Relaxed structures: F-43m GaAs(110) on F-43m CuBr(110)

1 cell of GaAs(110) on 1 of CuBr(110), with [1-10] along [1-10]; the film is strained by −0.5% and −0.5% in the plane and +0.4% along its normal. The learned potential PET-MAD placed the film on the substrate, for up to three pairs of terminations. DFT then relaxed up to 6 Å on each side of the interface, with the rest of the substrate held and the rest of the film rigid, and the same atoms of each slab alone.

The interface (12 As, 12 Br, 12 Cu and 12 Ga atoms), relaxed in r2SCAN+rVV10:
48
Lattice="3.9765 0 0 0 5.6236 0 0 0 60.48" pbc="T T F"
Br 0.022 3.847 7.078
Cu 2.013 3.304 8.343
Cu 0.018 5.019 9.121
Br 2.004 1.003 9.222
Cu 1.993 2.685 10.902
Br 0.005 4.041 11.325
Cu 0 0 13.156
Br 1.988 1.406 13.156
Cu 1.988 2.812 15.144
Br 0 4.218 15.144
Cu 0 0 17.132
Br 1.988 1.406 17.132
Cu 1.988 2.812 19.121
Br 0 4.218 19.121
Cu 0 0 21.109
Br 1.988 1.406 21.109
Cu 1.988 2.812 23.097
Br 0 4.218 23.097
Cu 0.001 0.026 25.061
Br 1.989 1.421 25.096
Br 0.001 4.217 27.033
Cu 1.989 2.817 27.121
Br 1.992 1.304 29.031
Cu 0.004 5.398 29.213
As 0.003 3.993 31.017
Ga 1.992 2.662 31.305
As 1.991 1.058 33.123
Ga 0.003 5.266 33.092
Ga 1.991 2.477 35.126
As 0.003 3.89 35.119
As 1.991 1.073 37.125
Ga 0.002 5.285 37.125
Ga 1.99 2.473 39.13
As 0.003 3.885 39.13
As 1.991 1.073 41.135
Ga 0.002 5.285 41.135
Ga 1.99 2.473 43.14
As 0.003 3.885 43.14
As 1.991 1.073 45.145
Ga 0.002 5.285 45.145
Ga 1.99 2.473 47.15
As 0.003 3.885 47.15
Ga 0.004 5.301 49.135
As 1.992 1.099 49.17
As 0.006 3.877 51.136
Ga 1.996 2.459 51.244
Ga 3.975 0.068 52.73
As 1.988 1.259 53.406

The strained slab of F-43m GaAs(110) alone (12 As and 12 Ga atoms), relaxed in r2SCAN+rVV10:
24
Lattice="3.9765 0 0 0 5.6236 0 0 0 35.84" pbc="T T F"
As 3.976 4.082 6.652
Ga 1.986 2.889 7.326
Ga 0.006 5.279 8.812
As 1.993 1.075 8.918
Ga 1.991 2.494 10.921
As 0.003 3.916 10.885
As 1.989 1.081 12.907
Ga 0 5.292 12.908
Ga 1.989 2.48 14.912
As 0.001 3.892 14.912
As 1.989 1.081 16.917
Ga 0 5.292 16.917
Ga 1.989 2.48 18.922
As 0.001 3.892 18.922
As 1.989 1.081 20.927
Ga 0 5.292 20.927
Ga 1.989 2.48 22.932
As 0.001 3.892 22.932
Ga 0.003 5.309 24.918
As 1.991 1.107 24.953
As 0.005 3.884 26.919
Ga 1.994 2.467 27.027
Ga 3.974 0.075 28.512
As 1.986 1.267 29.188
